Relaxed structures from a DFT study of CH3N(CH)CH2 adsorbed on Al/Rh-terminated RhAl(110)

They can include metastable forms and reference structures, such as a clean host or a free molecule. Learned potentials proposed many of the starting structures, and made any amorphous part.

A slab (Al32C3H6NRh32), relaxed in rev-vdW-DF2 with the first 32 atoms held:
74
Lattice="10.3569 0 0 -3.4523 9.7646 0 0 0 25" pbc="T T F"
Rh 0.863 1.221 6
Al 3.452 1.221 6
Rh 6.042 1.221 6
Al 8.631 1.221 6
Al 0 3.662 6
Rh 2.589 3.662 6
Al 5.178 3.662 6
Rh 7.768 3.662 6
Rh -0.863 6.103 6
Al 1.726 6.103 6
Rh 4.315 6.103 6
Al 6.905 6.103 6
Al -1.726 8.544 6
Rh 0.863 8.544 6
Al 3.452 8.544 6
Rh 6.042 8.544 6
Al 0 0 8.114
Rh 2.589 0 8.114
Al 5.178 0 8.114
Rh 7.768 0 8.114
Rh -0.863 2.441 8.114
Al 1.726 2.441 8.114
Rh 4.315 2.441 8.114
Al 6.905 2.441 8.114
Al -1.726 4.882 8.114
Rh 0.863 4.882 8.114
Al 3.452 4.882 8.114
Rh 6.042 4.882 8.114
Rh -2.589 7.324 8.114
Al 0 7.324 8.114
Rh 2.589 7.324 8.114
Al 5.179 7.324 8.114
Rh 0.861 1.224 10.184
Al 3.454 1.219 10.246
Rh 6.073 1.202 10.197
Rh 2.584 3.663 10.184
Al 5.179 3.661 10.243
Rh 7.772 3.661 10.184
Rh -0.86 6.098 10.184
Rh 4.29 6.116 10.19
Al 6.903 6.104 10.246
Al -1.727 8.544 10.243
Rh 0.884 8.525 10.19
Rh 6.014 8.567 10.197
Al 8.641 1.235 10.262
Al 0.001 3.663 10.252
Al 1.72 6.095 10.27
Al 3.447 8.537 10.282
Rh 4.318 2.448 12.245
Rh 6.038 4.875 12.246
Rh -2.583 7.328 12.245
Rh -0.868 9.759 12.246
Rh -0.86 2.445 12.264
Rh 0.86 4.878 12.267
Al 5.137 0.021 12.394
Al 1.734 2.434 12.435
Al 6.901 2.446 12.421
Al 3.455 4.883 12.414
Al 8.622 4.887 12.435
Al 0 7.326 12.414
Rh 2.606 7.347 12.403
Al 5.213 7.291 12.395
Rh 4.292 9.731 12.405
Al -3.446 9.763 12.421
C 4.144 9.523 14.385
C 2.716 7.502 14.539
H 8.107 0.483 15.035
H 3.142 6.581 14.973
H 1.706 7.594 14.973
N 3.505 8.62 15.097
C 3.524 8.651 16.565
H 3.951 7.711 16.946
H 2.495 8.744 16.943
H 4.124 9.498 16.917

A slab (Al32C3H6NRh32), relaxed in rev-vdW-DF2 with the first 32 atoms held:
74
Lattice="10.3569 0 0 -3.4523 9.7646 0 0 0 25" pbc="T T F"
Rh 0.863 1.221 6
Al 3.452 1.221 6
Rh 6.042 1.221 6
Al 8.631 1.221 6
Al 0 3.662 6
Rh 2.589 3.662 6
Al 5.178 3.662 6
Rh 7.768 3.662 6
Rh -0.863 6.103 6
Al 1.726 6.103 6
Rh 4.315 6.103 6
Al 6.905 6.103 6
Al -1.726 8.544 6
Rh 0.863 8.544 6
Al 3.452 8.544 6
Rh 6.042 8.544 6
Al 0 0 8.114
Rh 2.589 0 8.114
Al 5.178 0 8.114
Rh 7.768 0 8.114
Rh -0.863 2.441 8.114
Al 1.726 2.441 8.114
Rh 4.315 2.441 8.114
Al 6.905 2.441 8.114
Al -1.726 4.882 8.114
Rh 0.863 4.882 8.114
Al 3.452 4.882 8.114
Rh 6.042 4.882 8.114
Rh -2.589 7.324 8.114
Al 0 7.324 8.114
Rh 2.589 7.324 8.114
Al 5.179 7.324 8.114
Rh 0.87 1.228 10.197
Rh 6.04 1.22 10.172
Al 8.63 1.212 10.234
Rh 2.583 3.66 10.245
Rh 7.769 3.661 10.179
Rh -0.851 6.103 10.173
Rh 4.306 6.087 10.212
Al 6.908 6.11 10.238
Al -1.73 8.541 10.233
Rh 0.864 8.545 10.182
Al 3.456 8.546 10.236
Rh 6.04 8.545 10.181
Al 3.461 1.222 10.254
Al 0.004 3.67 10.258
Al 5.17 3.653 10.259
Al 1.726 6.101 10.268
Rh 9.472 2.427 12.23
Rh 6.087 4.882 12.232
Rh -2.594 7.339 12.245
Rh 2.59 7.37 12.248
Rh -0.874 9.742 12.236
Rh 4.319 9.761 12.248
Rh 4.389 2.402 12.3
Rh 0.76 4.925 12.333
Al 5.185 0.014 12.432
Al 6.927 2.417 12.418
Al 8.605 4.909 12.411
Al -0.017 7.333 12.432
Al 5.191 7.337 12.426
Al 6.893 9.76 12.441
Al 1.718 2.399 12.469
Al 3.432 4.981 12.484
C 3.52 3.536 13.866
N 2.148 3.121 14.273
C 1.214 4.279 14.321
H 4.199 3.534 14.731
H 0.275 3.933 14.778
H 1.648 5.093 14.924
H 2.763 1.385 15.284
C 2.122 2.26 15.467
H 1.093 1.921 15.653
H 2.49 2.818 16.345

A slab (Al32C3H6NRh32), relaxed in rev-vdW-DF2 with the first 32 atoms held:
74
Lattice="10.3569 0 0 -3.4523 9.7646 0 0 0 25" pbc="T T F"
Rh 0.863 1.221 6
Al 3.452 1.221 6
Rh 6.042 1.221 6
Al 8.631 1.221 6
Al 0 3.662 6
Rh 2.589 3.662 6
Al 5.178 3.662 6
Rh 7.768 3.662 6
Rh -0.863 6.103 6
Al 1.726 6.103 6
Rh 4.315 6.103 6
Al 6.905 6.103 6
Al -1.726 8.544 6
Rh 0.863 8.544 6
Al 3.452 8.544 6
Rh 6.042 8.544 6
Al 0 0 8.114
Rh 2.589 0 8.114
Al 5.178 0 8.114
Rh 7.768 0 8.114
Rh -0.863 2.441 8.114
Al 1.726 2.441 8.114
Rh 4.315 2.441 8.114
Al 6.905 2.441 8.114
Al -1.726 4.882 8.114
Rh 0.863 4.882 8.114
Al 3.452 4.882 8.114
Rh 6.042 4.882 8.114
Rh -2.589 7.324 8.114
Al 0 7.324 8.114
Rh 2.589 7.324 8.114
Al 5.179 7.324 8.114
Rh 0.854 1.236 10.212
Al 3.449 1.226 10.248
Rh 6.044 1.221 10.189
Rh 7.781 3.646 10.211
Rh 2.549 3.678 10.213
Al 5.169 3.658 10.246
Rh -0.841 6.092 10.185
Al 1.738 6.131 10.239
Rh 4.309 6.102 10.184
Al 6.901 6.1 10.243
Al -1.729 8.54 10.228
Rh 0.87 8.548 10.175
Rh 6.027 8.544 10.173
Al 3.454 8.553 10.245
Al 8.631 1.227 10.272
Al -0.002 3.664 10.266
Rh 7.752 7.328 12.237
Rh 2.598 7.353 12.248
Rh -0.874 9.738 12.231
Rh 7.766 0.003 12.264
Rh 4.292 2.448 12.25
Rh -0.872 2.527 12.332
Rh 6.021 4.882 12.252
Al 6.889 9.727 12.345
Al 5.164 0.013 12.437
Al 6.88 2.442 12.442
Al 3.444 4.871 12.401
Al 8.577 4.936 12.422
Rh 0.824 4.97 12.352
Al 5.171 7.315 12.443
Al -0.025 7.355 12.409
Al 1.726 2.383 12.519
C 0.531 2.457 14.32
C 1.089 4.803 14.329
H -0.602 2.403 14.371
H 0.864 1.581 14.898
N 0.932 3.682 15.003
H 1.369 5.638 14.985
C 1.166 3.571 16.444
H 1.958 2.829 16.627
H 1.48 4.543 16.843
H 0.246 3.239 16.947

A slab (Al32C3H6NRh32), relaxed in rev-vdW-DF2 with the first 32 atoms held:
74
Lattice="10.3569 0 0 -3.4523 9.7646 0 0 0 25" pbc="T T F"
Rh 0.863 1.221 6
Al 3.452 1.221 6
Rh 6.042 1.221 6
Al 8.631 1.221 6
Al 0 3.662 6
Rh 2.589 3.662 6
Al 5.178 3.662 6
Rh 7.768 3.662 6
Rh -0.863 6.103 6
Al 1.726 6.103 6
Rh 4.315 6.103 6
Al 6.905 6.103 6
Al -1.726 8.544 6
Rh 0.863 8.544 6
Al 3.452 8.544 6
Rh 6.042 8.544 6
Al 0 0 8.114
Rh 2.589 0 8.114
Al 5.178 0 8.114
Rh 7.768 0 8.114
Rh -0.863 2.441 8.114
Al 1.726 2.441 8.114
Rh 4.315 2.441 8.114
Al 6.905 2.441 8.114
Al -1.726 4.882 8.114
Rh 0.863 4.882 8.114
Al 3.452 4.882 8.114
Rh 6.042 4.882 8.114
Rh -2.589 7.324 8.114
Al 0 7.324 8.114
Rh 2.589 7.324 8.114
Al 5.179 7.324 8.114
Rh 0.831 1.229 10.223
Al 3.452 1.225 10.239
Rh 6.034 1.227 10.182
Rh 7.799 3.637 10.193
Rh 2.589 3.666 10.183
Al 5.182 3.663 10.243
Rh -0.858 6.101 10.176
Al 1.73 6.107 10.243
Rh 4.309 6.104 10.18
Al 6.899 6.093 10.232
Rh 0.864 8.541 10.179
Al 3.449 8.542 10.242
Al -1.732 8.552 10.243
Rh 6.048 8.553 10.216
Al 8.629 1.208 10.269
Al 0.007 3.671 10.254
Rh 2.613 0.004 12.223
Rh 6.034 4.877 12.241
Rh 7.771 7.293 12.221
Rh 4.277 9.761 12.24
Rh 4.316 2.453 12.256
Rh 0.87 4.904 12.251
Rh 2.582 7.325 12.256
Al 5.17 0.004 12.441
Al 1.745 2.448 12.367
Al 6.885 2.453 12.438
Rh 9.464 2.481 12.397
Al 8.609 4.896 12.394
Al 0.007 7.329 12.411
Al 5.164 7.302 12.405
Al 3.458 4.894 12.46
Al 6.902 9.752 12.619
C -0.498 2.419 14.365
C 0.046 0.062 14.672
H -0.573 3.357 14.935
H 6.107 9.218 15.048
H -2.487 9.411 15.119
N -0.129 1.429 15.154
C 0.159 1.642 16.576
H 1.212 1.391 16.775
H -0.025 2.689 16.846
H 9.879 0.983 17.183

A slab (Al32C3H6NRh32), relaxed in rev-vdW-DF2 with the first 32 atoms held:
74
Lattice="10.3569 0 0 -3.4523 9.7646 0 0 0 25" pbc="T T F"
Rh 0.863 1.221 6
Al 3.452 1.221 6
Rh 6.042 1.221 6
Al 8.631 1.221 6
Al 0 3.662 6
Rh 2.589 3.662 6
Al 5.178 3.662 6
Rh 7.768 3.662 6
Rh -0.863 6.103 6
Al 1.726 6.103 6
Rh 4.315 6.103 6
Al 6.905 6.103 6
Al -1.726 8.544 6
Rh 0.863 8.544 6
Al 3.452 8.544 6
Rh 6.042 8.544 6
Al 0 0 8.114
Rh 2.589 0 8.114
Al 5.178 0 8.114
Rh 7.768 0 8.114
Rh -0.863 2.441 8.114
Al 1.726 2.441 8.114
Rh 4.315 2.441 8.114
Al 6.905 2.441 8.114
Al -1.726 4.882 8.114
Rh 0.863 4.882 8.114
Al 3.452 4.882 8.114
Rh 6.042 4.882 8.114
Rh -2.589 7.324 8.114
Al 0 7.324 8.114
Rh 2.589 7.324 8.114
Al 5.179 7.324 8.114
Rh 0.856 1.208 10.17
Rh 6.005 1.244 10.217
Al 8.619 1.214 10.246
Rh 2.576 3.667 10.182
Rh 7.772 3.659 10.184
Rh -0.814 6.078 10.216
Rh 4.319 6.106 10.182
Al 6.922 6.115 10.239
Al -1.722 8.534 10.245
Rh 0.866 8.544 10.194
Rh 6.04 8.546 10.183
Al 3.455 1.22 10.268
Al -0.004 3.658 10.258
Al 5.176 3.666 10.254
Al 1.736 6.113 10.262
Al 3.451 8.553 10.253
Rh 6.076 4.904 12.228
Rh -2.575 7.329 12.25
Rh 7.762 0.007 12.258
Al 1.718 2.366 12.285
Rh 9.477 2.425 12.252
Rh 4.321 2.51 12.348
Al 3.461 4.908 12.338
Rh 2.602 7.329 12.264
Rh -0.871 9.744 12.258
Al 6.912 2.439 12.443
Rh 0.874 4.839 12.401
Al -1.731 4.899 12.424
Al 5.202 7.345 12.438
Al 5.169 0.018 12.453
Al 0.006 7.306 12.472
Al 6.888 9.743 12.466
C 1.205 3.905 14.17
C 3.638 3.531 14.274
H 3.941 4.573 14.519
N 2.276 3.369 14.774
H 0.309 3.726 14.777
H 4.317 2.899 14.858
H 2.524 1.507 15.709
C 2.143 2.512 15.956
H 1.087 2.433 16.237
H 2.727 2.926 16.79
